Relaxed structures: F-43m SiC(110) on P-4m2 Ga2AsP(112) [zincblende (110)]

3 cells of SiC(110) on 1 of Ga2AsP(112), with [1-1-2] along [1-10]; the film is strained by +4.1% and +3.8% in the plane and −1.0% along its normal. The learned potential PET-MAD placed the film on the substrate, for up to three pairs of terminations. DFT then relaxed up to 6 Å on each side of the interface, with the rest of the substrate held and the rest of the film rigid, and the same atoms of each slab alone.

The strained slab of F-43m SiC(110) alone (36 C and 36 Si atoms), relaxed in r2SCAN+rVV10:
72
Lattice="5.5327 0 0 0 7.8446 0 0 0 30.24" pbc="T T F"
C 3.93 2.324 6.814
C 0.242 4.938 6.814
C 2.086 7.553 6.814
Si 2.341 1.487 6.996
Si 4.186 4.102 6.995
Si 0.497 6.717 6.996
Si 4.933 1.611 8.202
C 1.203 2.294 8.227
Si 1.245 4.225 8.202
C 3.048 4.909 8.226
Si 3.089 6.84 8.202
C 4.892 7.524 8.226
Si 2.18 1.601 9.793
C 4.015 2.262 9.786
Si 4.025 4.216 9.793
C 0.327 4.877 9.786
Si 0.336 6.831 9.793
C 2.171 7.492 9.786
Si 4.936 1.609 11.305
C 1.237 2.271 11.306
Si 1.247 4.224 11.305
C 3.081 4.886 11.306
Si 3.092 6.839 11.305
C 4.926 7.5 11.306
Si 2.174 1.607 12.835
C 4.006 2.269 12.834
Si 4.018 4.222 12.835
C 0.318 4.884 12.834
Si 0.33 6.837 12.835
C 2.162 7.499 12.834
Si 4.94 1.607 14.358
C 1.24 2.269 14.357
Si 1.252 4.222 14.358
C 3.084 4.884 14.357
Si 3.096 6.837 14.358
C 4.929 7.499 14.357
Si 2.174 1.607 15.881
C 4.006 2.269 15.88
Si 4.018 4.222 15.881
C 0.318 4.884 15.88
Si 0.33 6.837 15.881
C 2.162 7.499 15.88
Si 4.94 1.607 17.404
C 1.24 2.269 17.403
Si 1.252 4.222 17.404
C 3.084 4.884 17.403
Si 3.096 6.837 17.404
C 4.929 7.499 17.403
Si 2.171 1.609 18.925
C 4.002 2.272 18.926
Si 4.015 4.224 18.925
C 0.313 4.887 18.926
Si 0.327 6.838 18.925
C 2.158 7.502 18.926
Si 4.943 1.606 20.427
C 1.243 2.267 20.447
Si 1.254 4.221 20.427
C 3.088 4.882 20.447
Si 3.099 6.835 20.427
C 4.932 7.497 20.447
Si 2.171 1.609 22.021
C 3.973 2.293 22.005
Si 4.015 4.224 22.021
C 0.285 4.908 22.005
Si 0.327 6.839 22.021
C 2.129 7.523 22.005
Si 5.122 1.477 23.215
Si 1.433 4.092 23.215
Si 3.277 6.707 23.215
C 1.161 2.326 23.406
C 3.005 4.941 23.406
C 4.849 7.556 23.406
